Relaxed structures: P-4m2 AlInAs2(100) [zincblende (110)] on Pnma LaLuO3(001)

2 cells of AlInAs2(100) on 1 of LaLuO3(001), with [001] along [100]; the film is strained by +1.0% and +0.2% in the plane and −0.4% along its normal. The learned potential PET-MAD placed the film on the substrate, for up to three pairs of terminations. DFT then relaxed up to 6 Å on each side of the interface, with the rest of the substrate held and the rest of the film rigid, and the same atoms of each slab alone.

The interface (12 Al, 24 As, 12 In, 14 La, 14 Lu and 42 O atoms), relaxed in r2SCAN+rVV10:
118
Lattice="5.9562 0 0 0 8.2952 0 0 0 57.6" pbc="T T F"
O 2.163 0.174 7.04
O 2.163 3.971 7.04
O 0.392 6.22 7.436
La 2.839 6.222 7.62
La 3.184 2.075 7.792
Lu 0.202 4.17 7.912
Lu 0.203 8.272 7.915
O 5.607 2.073 8.125
O 4.219 4.7 8.974
O 4.22 7.737 8.975
O 1.04 4.445 9.79
O 1.039 7.994 9.793
O 2.705 2.074 10.049
La 5.629 6.217 10.616
Lu 3 4.162 10.714
Lu 3 8.28 10.715
La 0.314 2.074 10.843
O 3.257 6.222 11.42
O 4.749 0.563 11.896
O 4.751 3.589 11.893
O 1.803 0.511 12.496
O 1.803 3.636 12.496
O 0.281 6.221 12.954
La 3.267 2.074 13.547
Lu 0 0 13.627
Lu 0 4.148 13.627
La 2.689 6.221 13.707
O 5.675 2.074 14.3
O 4.153 4.659 14.758
O 4.153 7.784 14.758
O 1.175 4.659 15.385
O 1.175 7.784 15.385
O 2.696 2.074 15.843
La 5.667 6.221 16.436
Lu 2.978 0 16.516
Lu 2.978 4.148 16.516
La 0.289 2.074 16.596
O 3.26 6.221 17.189
O 4.781 0.511 17.647
O 4.781 3.636 17.647
O 1.803 0.511 18.274
O 1.803 3.636 18.274
O 0.281 6.221 18.732
La 3.267 2.074 19.325
Lu 0 0 19.405
Lu 0 4.148 19.405
La 2.689 6.221 19.485
O 5.675 2.074 20.078
O 4.153 4.659 20.536
O 4.153 7.784 20.536
O 1.193 4.647 21.138
O 1.193 7.795 21.138
O 2.717 2.072 21.77
La 5.673 6.22 22.231
Lu 2.973 4.161 22.263
Lu 2.973 8.279 22.264
La 0.212 2.072 22.471
O 3.221 6.22 22.79
O 4.876 0.264 23.362
O 4.876 3.88 23.362
O 1.947 0.239 24.183
O 1.947 3.903 24.183
O 5.704 6.219 24.651
La 3.385 2.071 24.998
O 5.71 2.071 25.046
La 3.302 6.218 25.055
Lu 0.115 0 25.273
Lu 0.115 4.143 25.273
O 4.126 4.226 26.311
O 4.127 8.208 26.311
As 1.77 2.067 27.609
As 1.643 6.215 27.59
Al 3.174 4.159 27.801
Al 3.175 8.271 27.801
In 0.222 2.064 29.734
As 4.567 4.139 29.822
In 0.205 6.212 29.783
As 4.568 8.284 29.822
As 1.819 2.063 31.828
As 1.837 6.211 31.836
Al 3.189 4.13 31.862
Al 3.19 8.292 31.862
In 0.216 2.062 33.91
As 4.563 4.138 33.911
In 0.216 6.209 33.91
As 4.563 8.285 33.911
As 1.841 2.06 35.971
Al 3.197 4.135 35.973
As 1.841 6.207 35.971
Al 3.197 8.283 35.973
In 0.216 2.062 38.032
As 4.563 4.138 38.033
In 0.216 6.209 38.032
As 4.563 8.285 38.033
As 1.841 2.06 40.093
Al 3.197 4.135 40.095
As 1.841 6.207 40.093
Al 3.197 8.283 40.095
In 0.216 2.062 42.155
As 4.563 4.138 42.156
In 0.216 6.209 42.155
As 4.563 8.285 42.156
As 1.841 2.06 44.216
Al 3.197 4.135 44.217
As 1.841 6.207 44.216
Al 3.197 8.283 44.217
In 0.204 2.062 46.25
As 4.536 4.136 46.291
In 0.204 6.21 46.25
As 4.536 8.284 46.291
As 1.839 2.059 48.34
As 1.839 6.207 48.34
Al 3.196 4.133 48.403
Al 3.196 8.281 48.403
In 5.733 2.059 49.912
In 5.733 6.206 49.912
As 4.355 4.131 50.569
As 4.355 8.279 50.569

The strained slab of P-4m2 AlInAs2(100) [zincblende (110)] alone (12 Al, 24 As and 12 In atoms), relaxed in r2SCAN+rVV10:
48
Lattice="5.9562 0 0 0 8.2952 0 0 0 38.4" pbc="T T F"
As 1.712 2.054 7.618
As 1.712 6.202 7.618
Al 2.792 4.128 8.382
Al 2.792 8.275 8.382
In 0.255 2.054 9.841
In 0.255 6.201 9.841
As 4.598 4.127 10.018
As 4.598 8.275 10.018
As 1.815 2.054 11.998
As 1.815 6.202 11.998
Al 3.191 4.128 12.062
Al 3.191 8.275 12.062
In 0.224 2.051 14.095
As 4.571 4.127 14.097
In 0.224 6.199 14.095
As 4.571 8.275 14.097
As 1.849 2.049 16.156
Al 3.205 4.124 16.158
As 1.849 6.197 16.156
Al 3.205 8.272 16.158
In 0.224 2.051 18.218
As 4.571 4.127 18.219
In 0.224 6.199 18.218
As 4.571 8.275 18.219
As 1.849 2.049 20.279
Al 3.205 4.124 20.28
As 1.849 6.197 20.279
Al 3.205 8.272 20.28
In 0.224 2.051 22.34
As 4.571 4.127 22.341
In 0.224 6.199 22.34
As 4.571 8.275 22.341
As 1.849 2.049 24.401
Al 3.205 4.124 24.403
As 1.849 6.197 24.401
Al 3.205 8.272 24.403
In 0.211 2.051 26.436
In 0.211 6.199 26.436
As 4.544 4.126 26.476
As 4.544 8.273 26.476
As 1.847 2.049 28.525
As 1.847 6.196 28.525
Al 3.203 4.123 28.589
Al 3.203 8.27 28.589
In 5.74 2.048 30.098
In 5.74 6.196 30.098
As 4.363 4.12 30.755
As 4.363 8.268 30.755

The interface (12 Al, 24 As, 12 In, 14 La, 14 Lu and 42 O atoms), relaxed in r2SCAN+rVV10:
118
Lattice="5.9562 0 0 0 8.2952 0 0 0 57.6" pbc="T T F"
O 2.163 0.174 6.87
O 2.163 3.971 6.87
O 0.392 6.22 7.267
La 2.839 6.222 7.451
La 3.184 2.075 7.623
Lu 0.202 4.17 7.742
Lu 0.203 8.272 7.746
O 5.607 2.073 7.955
O 4.219 4.7 8.805
O 4.22 7.737 8.806
O 1.04 4.445 9.62
O 1.039 7.994 9.624
O 2.705 2.074 9.88
La 5.629 6.217 10.447
Lu 3 4.162 10.545
Lu 3 8.28 10.546
La 0.314 2.074 10.673
O 3.257 6.222 11.251
O 4.749 0.563 11.726
O 4.751 3.589 11.724
O 1.803 0.511 12.327
O 1.803 3.636 12.327
O 0.281 6.221 12.785
La 3.267 2.074 13.378
Lu 0 0 13.458
Lu 0 4.148 13.458
La 2.689 6.221 13.537
O 5.675 2.074 14.131
O 4.153 4.659 14.588
O 4.153 7.784 14.588
O 1.175 4.659 15.216
O 1.175 7.784 15.216
O 2.696 2.074 15.674
Lu 2.978 0 16.347
Lu 2.978 4.148 16.347
La 5.667 6.221 16.267
La 0.289 2.074 16.426
O 3.26 6.221 17.02
O 4.781 0.511 17.477
O 4.781 3.636 17.477
O 1.803 0.511 18.105
O 1.803 3.636 18.105
O 0.281 6.221 18.562
Lu 0 0 19.236
La 3.267 2.074 19.156
Lu 0 4.148 19.236
La 2.689 6.221 19.315
O 5.675 2.074 19.908
O 4.153 4.659 20.366
O 4.153 7.784 20.366
O 1.209 4.652 20.965
O 1.208 7.79 20.965
O 2.726 2.072 21.552
Lu 2.98 4.149 22.098
La 5.68 6.22 22.052
Lu 2.979 8.29 22.099
La 0.252 2.072 22.288
O 3.201 6.22 22.705
O 4.912 0.22 23.132
O 4.912 3.925 23.132
O 1.864 0.398 23.968
O 1.865 3.746 23.97
O 0.316 6.219 24.426
La 2.832 6.215 24.927
La 3.24 2.07 24.999
O 5.564 2.071 24.97
Lu 5.916 4.15 24.997
Lu 5.916 8.288 24.997
O 4.004 4.365 25.983
O 4.005 8.063 25.982
As 1.607 2.058 27.68
As 1.431 6.206 27.728
In 3.151 4.206 27.941
In 3.152 8.21 27.94
Al 0.36 2.057 29.787
As 4.934 4.125 29.834
As 4.934 8.284 29.834
Al 0.313 6.204 29.877
As 1.674 2.055 31.894
In 3.301 4.113 31.897
As 1.705 6.202 31.917
In 3.3 8.292 31.897
Al 0.319 2.052 33.963
As 4.919 4.124 33.961
Al 0.319 6.199 33.963
As 4.919 8.272 33.961
As 1.685 2.055 36.024
In 3.294 4.126 36.023
As 1.685 6.202 36.024
In 3.294 8.274 36.023
Al 0.319 2.052 38.085
As 4.919 4.124 38.084
Al 0.319 6.199 38.085
As 4.919 8.272 38.084
As 1.685 2.055 40.146
In 3.294 4.126 40.145
As 1.685 6.202 40.146
In 3.294 8.274 40.145
Al 0.319 2.052 42.208
As 4.919 4.124 42.206
Al 0.319 6.199 42.208
As 4.919 8.272 42.206
As 1.685 2.055 44.269
In 3.294 4.126 44.268
As 1.685 6.202 44.269
In 3.294 8.274 44.268
Al 0.3 2.058 46.302
Al 0.3 6.205 46.302
As 4.893 4.131 46.355
As 4.893 8.279 46.355
As 1.71 2.054 48.337
As 1.71 6.201 48.337
In 3.325 4.127 48.508
In 3.325 8.275 48.508
Al 5.879 2.058 49.985
Al 5.879 6.206 49.985
As 4.792 4.129 50.722
As 4.792 8.276 50.722

The strained slab of P-4m2 AlInAs2(100) [zincblende (110)] alone (12 Al, 24 As and 12 In atoms), relaxed in r2SCAN+rVV10:
48
Lattice="5.9562 0 0 0 8.2952 0 0 0 38.4" pbc="T T F"
As 1.486 2.041 7.645
As 1.486 6.189 7.643
In 2.864 4.116 8.3
In 2.865 8.264 8.3
Al 0.326 2.043 9.812
Al 0.326 6.191 9.811
As 4.924 4.117 9.873
As 4.925 8.264 9.872
As 1.667 2.046 11.925
As 1.667 6.193 11.925
In 3.291 4.119 11.964
In 3.291 8.267 11.963
Al 0.329 2.045 13.998
As 4.929 4.117 13.997
Al 0.329 6.192 13.998
As 4.929 8.265 13.997
As 1.695 2.047 16.059
In 3.304 4.119 16.058
As 1.695 6.195 16.059
In 3.304 8.266 16.058
Al 0.329 2.045 18.121
As 4.929 4.117 18.119
Al 0.329 6.192 18.121
As 4.929 8.265 18.119
As 1.695 2.047 20.182
In 3.304 4.119 20.181
As 1.695 6.195 20.182
In 3.304 8.266 20.181
Al 0.329 2.045 22.243
As 4.929 4.117 22.241
Al 0.329 6.192 22.243
As 4.929 8.265 22.241
As 1.695 2.047 24.304
In 3.304 4.119 24.303
As 1.695 6.195 24.304
In 3.304 8.266 24.303
Al 0.31 2.05 26.338
Al 0.31 6.198 26.338
As 4.903 4.124 26.391
As 4.903 8.272 26.391
As 1.72 2.046 28.372
As 1.72 6.194 28.372
In 3.335 4.12 28.543
In 3.335 8.268 28.543
Al 5.89 2.051 30.021
Al 5.89 6.199 30.021
As 4.803 4.122 30.757
As 4.803 8.269 30.757
